Relaxed surfaces of LaRuGe (P4/nmm)

Miller indices refer to the conventional cell with roughly a = 4.3 Å, c = 7.0 Å. A slab's termination, or an adsorbate's site, needn't be the most stable one. Unless it was free, the lattice is the bulk crystal's, which may come from another functional.

A (100) slab (8 Ge, 8 La and 8 Ru atoms), relaxed in r2SCAN:
24
Lattice="4.3379 0 0 0 7.078 0 0 0 30.8226" pbc="T T F"
La 1.084 5.337 7.507
Ge 1.084 1.239 7.732
Ru 3.253 0.032 8.013
La 3.253 2.131 9.835
Ge 3.253 5.676 10.018
Ru 1.084 6.946 10.022
Ge 1.084 1.225 12.123
La 1.084 4.857 12.173
Ru 3.253 7.032 12.158
La 3.253 2.149 14.304
Ge 3.253 5.793 14.337
Ru 1.084 7.067 14.327
Ru 3.253 0.011 16.496
Ge 1.084 1.285 16.486
La 1.084 4.929 16.519
La 3.253 2.221 18.65
Ru 1.084 0.046 18.665
Ge 3.253 5.853 18.7
Ru 3.253 0.132 20.8
Ge 1.084 1.402 20.805
La 1.084 4.947 20.987
Ru 1.084 7.046 22.809
Ge 3.253 5.839 23.091
La 3.253 1.741 23.316

A (110) slab (10 Ge, 10 La and 10 Ru atoms), relaxed in r2SCAN:
30
Lattice="6.1347 0 0 0 7.078 0 0 0 30.9768" pbc="T T F"
Ru 4.601 0 8.041
La 3.081 1.879 9.083
La 6.121 5.199 9.083
Ge 0.01 1.327 9.426
Ge 3.057 5.751 9.426
Ru 1.534 0 10.917
Ru 4.601 0 10.896
Ge 3.065 1.311 12.425
La 6.122 2.221 12.447
La 3.08 4.857 12.447
Ge 0.002 5.767 12.425
Ru 1.534 0 13.938
Ru 4.601 0 13.94
Ge 0.005 1.255 15.488
La 3.073 2.17 15.488
La 6.129 4.908 15.488
Ge 3.063 5.823 15.488
Ru 1.534 0 17.038
Ru 4.601 0 17.037
La 6.122 2.221 18.529
La 3.08 4.857 18.529
Ge 3.065 1.311 18.552
Ge 0.002 5.767 18.552
Ru 1.534 0 20.06
Ru 4.601 0 20.081
Ge 0.01 1.327 21.551
Ge 3.057 5.751 21.551
La 3.081 1.879 21.893
La 6.121 5.199 21.893
Ru 4.601 0 22.935

A (112) slab (10 Ge, 10 La and 10 Ru atoms), relaxed in r2SCAN:
30
Lattice="6.1347 0 0 0 9.3666 0 0 0 25.5539" pbc="T T F"
La 3.067 3.578 7.745
Ge 0 7.628 8
La 3.067 8.065 8.127
Ru 1.44 5.683 8.538
Ru 4.695 5.683 8.538
Ge 0 3.633 8.585
La 0 0.808 10.064
Ge 3.067 5.422 10.408
Ru 1.551 3.378 10.51
Ru 4.583 3.378 10.51
Ge 3.067 1.4 10.739
La 0 6.062 10.919
La 3.067 8.096 12.418
Ge 0 3.249 12.488
Ru 1.558 1.331 12.777
Ru 4.577 1.331 12.777
La 3.067 3.932 13.136
Ge 0 8.779 13.066
La 0 5.966 14.635
Ge 3.067 1.261 14.815
Ru 1.551 8.65 15.044
Ru 4.583 8.65 15.044
Ge 3.067 6.606 15.146
La 0 1.854 15.49
Ru 1.44 6.345 17.016
Ru 4.695 6.345 17.016
Ge 0 8.395 16.968
La 3.067 3.963 17.427
Ge 0 4.4 17.554
La 3.067 8.45 17.809

A (103) slab (10 Ge, 10 La and 10 Ru atoms), relaxed in r2SCAN:
30
Lattice="4.3379 0 0 0 14.814 0 0 0 27.2142" pbc="T T F"
Ge 1.084 1.95 8.025
La 3.253 14.531 8.263
Ru 3.253 2.297 9.235
Ge 1.084 12.902 10.037
La 3.253 10.593 10.218
Ru 1.084 0.576 10.282
La 1.084 3.652 10.422
Ru 3.253 13.417 11.173
Ge 3.253 1.094 11.379
Ge 1.084 9.044 11.966
La 3.253 6.767 12.144
Ru 1.084 11.535 12.145
Ru 3.253 9.612 13.105
La 1.084 14.406 13.171
Ge 3.253 12.09 13.311
Ge 1.084 5.248 13.904
La 3.253 2.932 14.043
Ru 1.084 7.726 14.109
Ru 3.253 5.803 15.069
La 1.084 10.571 15.07
Ge 3.253 8.295 15.249
Ge 1.084 1.43 15.835
Ru 1.084 3.921 16.041
La 3.253 13.686 16.792
Ru 3.253 1.948 16.933
La 1.084 6.745 16.996
Ge 3.253 4.436 17.178
Ru 1.084 0.227 17.979
La 1.084 2.807 18.951
Ge 3.253 0.574 19.189

A (113) slab (12 Ge, 12 La and 12 Ru atoms), relaxed in r2SCAN:
36
Lattice="6.1347 0 0 3.0674 11.6093 0 0 0 26.5689" pbc="T T F"
La 6.135 0.049 7.874
Ge 3.067 0.021 8.646
Ge 3.067 4.049 8.835
Ru 1.632 2.045 8.982
Ru 4.503 2.045 8.982
La 6.135 4.4 9.02
La 6.135 8.654 9.737
Ge 3.067 9.107 10.459
Ru 4.6 11.07 10.54
Ru 7.669 11.07 10.54
Ge 6.135 1.492 10.787
La 3.067 1.986 11.422
La 3.067 6.108 11.396
Ge 6.135 6.624 12.225
Ru 4.599 8.597 12.378
Ru 7.671 8.597 12.378
Ge 6.135 10.563 12.496
La 3.067 11.129 13.213
La 6.135 3.701 13.356
Ge 3.067 4.268 14.073
Ru 4.603 6.233 14.191
Ru 7.666 6.233 14.191
Ge 3.067 8.206 14.344
La 3.067 1.234 15.147
La 6.135 8.722 15.172
Ge 6.135 1.729 15.782
Ru 1.533 3.761 16.029
Ru 4.602 3.761 16.029
Ge 6.135 5.723 16.11
La 3.067 6.176 16.832
La 3.067 10.43 17.549
Ru 1.632 1.176 17.587
Ru 4.503 1.176 17.587
Ge 6.135 10.782 17.734
Ge 3.067 3.2 17.923
La 6.135 3.171 18.695

A (102) slab (10 Ge, 10 La and 10 Ru atoms), relaxed in r2SCAN:
30
Lattice="4.3379 0 0 0 11.1968 0 0 0 29.9622" pbc="T T F"
Ge 1.084 2.974 7.923
La 3.253 0.824 8.581
Ru 3.253 3.536 9.043
La 1.084 5.085 9.973
Ru 1.084 2.071 10.41
Ge 1.084 10.775 10.658
La 3.253 8.548 11.288
Ge 3.253 2.835 11.396
Ru 3.253 0.317 11.665
Ru 1.084 9.818 12.99
Ge 1.084 7.342 13.303
La 1.084 1.675 13.355
La 3.253 5.097 13.848
Ge 3.253 10.587 14.014
Ru 3.253 8.116 14.32
Ru 1.084 6.42 15.642
Ge 1.084 3.949 15.948
La 1.084 9.439 16.114
La 3.253 1.664 16.607
Ge 3.253 7.194 16.659
Ru 3.253 4.718 16.972
Ru 1.084 3.022 18.297
Ge 1.084 0.504 18.566
La 1.084 5.988 18.674
Ge 3.253 3.762 19.304
Ru 3.253 1.268 19.552
La 3.253 9.452 19.99
Ru 1.084 11 20.919
La 1.084 2.516 21.382
Ge 3.253 0.366 22.039

A (301) slab (16 Ge, 16 La and 16 Ru atoms), relaxed in r2SCAN:
48
Lattice="4.3379 0 0 0 21.6727 0 0 0 27.1361" pbc="T T F"
La 3.253 5.518 7.663
Ge 1.084 19.654 8.447
Ru 1.084 6.992 8.67
Ge 3.253 8.243 8.8
La 1.084 0.905 8.858
Ru 3.253 20.752 8.968
La 3.253 11.747 9.326
Ge 1.084 4.916 10.074
Ge 3.253 14.665 10.102
La 3.253 18.093 10.135
Ru 1.084 13.481 10.173
Ru 3.253 6.14 10.482
Ru 1.084 20.362 10.931
La 1.084 8.308 11.051
Ge 3.253 21.594 11.258
La 3.253 3.404 11.823
Ge 1.084 11.638 11.812
Ru 3.253 12.874 12.11
La 1.084 14.978 12.406
Ru 1.084 5.514 12.525
Ge 1.084 18.504 12.599
Ge 3.253 6.716 12.932
Ru 3.253 19.69 12.932
La 1.084 0.158 13.482
La 3.253 10.238 13.654
Ge 1.084 3.68 14.204
Ru 1.084 12.379 14.204
Ge 3.253 13.565 14.537
Ru 3.253 4.883 14.611
La 3.253 17.092 14.73
Ru 1.084 19.195 15.026
La 1.084 6.992 15.313
Ge 3.253 20.431 15.324
Ge 1.084 10.475 15.878
La 3.253 2.089 16.085
Ru 3.253 11.708 16.205
Ru 1.084 4.256 16.654
La 1.084 13.976 17.001
Ge 1.084 17.405 17.034
Ru 3.253 18.588 16.963
Ge 3.253 5.481 17.062
La 1.084 20.322 17.81
Ru 1.084 11.317 18.168
Ge 1.084 2.153 18.336
La 3.253 9.492 18.278
Ru 3.253 3.404 18.466
Ge 3.253 12.415 18.689
La 1.084 4.878 19.473

A (301) slab (16 Ge, 16 La and 16 Ru atoms), relaxed in r2SCAN:
48
Lattice="4.3379 0 0 0 21.6727 0 0 0 26.7773" pbc="T T F"
Ge 1.084 6.178 7.842
La 3.253 20.005 8.015
La 1.084 9.094 8.251
Ru 3.253 7.255 8.418
Ru 1.084 21.481 9.023
Ge 3.253 1.062 9.133
Ge 1.084 12.455 9.345
La 3.253 4.542 9.451
La 1.084 15.416 9.542
Ru 3.253 13.639 9.819
Ru 1.084 6.732 10.367
Ge 1.084 19.408 10.443
Ge 3.253 7.894 10.758
Ru 3.253 20.637 10.814
La 3.253 11.199 11.208
La 1.084 1.163 11.369
Ru 1.084 13.415 11.815
Ge 1.084 4.786 11.925
Ge 3.253 14.614 12.1
La 3.253 17.962 12.322
Ru 3.253 5.952 12.369
Ru 1.084 20.081 12.875
La 1.084 8.001 13.023
Ge 3.253 21.293 13.221
Ge 1.084 11.644 13.556
La 3.253 3.264 13.754
Ru 3.253 12.857 13.902
Ru 1.084 5.313 14.409
La 1.084 14.975 14.456
Ge 1.084 18.324 14.677
Ge 3.253 6.478 14.852
Ru 3.253 19.522 14.962
La 3.253 10.102 15.408
La 1.084 0.066 15.569
Ge 1.084 3.371 16.02
Ru 1.084 12.3 15.963
Ge 3.253 13.53 16.335
Ru 3.253 4.533 16.41
Ru 1.084 19.299 16.958
La 3.253 17.521 17.236
La 1.084 6.723 17.326
Ge 3.253 20.483 17.432
Ge 1.084 10.203 17.644
Ru 3.253 11.457 17.755
Ru 1.084 4.01 18.359
La 3.253 2.171 18.526
La 1.084 12.932 18.762
Ge 3.253 5.087 18.935

A (223) slab (16 Ge, 16 La and 16 Ru atoms), relaxed in r2SCAN with the first 20 atoms held:
48
Lattice="6.1347 0 0 3.0674 16.8841 0 0 0 25.8186" pbc="T T F"
Ru 4.601 11.869 10.98
Ru 7.668 11.869 10.98
La 3.067 9.209 11.081
Ge 6.135 9.96 11.569
Ge 6.135 4.499 11.678
La 3.067 5.251 12.166
Ru 1.534 2.591 12.266
Ru 4.601 2.591 12.266
La 6.135 16.815 12.367
Ge 6.135 0.683 12.855
Ge 3.067 12.105 12.964
La 6.135 12.857 13.452
Ru 4.601 10.197 13.552
Ru 7.668 10.197 13.552
La 6.135 7.537 13.653
Ge 3.067 8.289 14.141
Ge 3.067 2.828 14.249
La 6.135 3.579 14.738
Ru 1.534 0.919 14.838
Ru 4.601 0.919 14.838
Ge 3.067 15.817 7.966
La 6.135 16.246 8.098
La 6.135 11.717 8.228
Ru 4.489 13.912 8.723
Ru 7.781 13.912 8.723
Ge 3.067 11.861 9.047
Ge 3.067 6.239 9.129
La 6.135 6.69 9.308
La 6.135 2.02 9.449
Ru 1.651 4.353 9.841
Ru 4.484 4.353 9.841
Ge 3.067 2.329 10.282
Ge 6.135 13.897 10.585
La 3.067 14.648 11.016
La 3.067 15.024 14.802
Ge 6.135 15.775 15.234
Ge 6.135 10.459 15.536
Ru 4.718 8.435 15.978
Ru 7.551 8.435 15.978
La 3.067 10.768 16.369
La 3.067 6.098 16.511
Ge 6.135 6.549 16.69
Ge 6.135 0.927 16.772
Ru 4.489 15.76 17.096
Ru 7.781 15.76 17.096
La 3.067 1.071 17.59
La 6.135 13.426 17.72
Ge 3.067 13.855 17.852
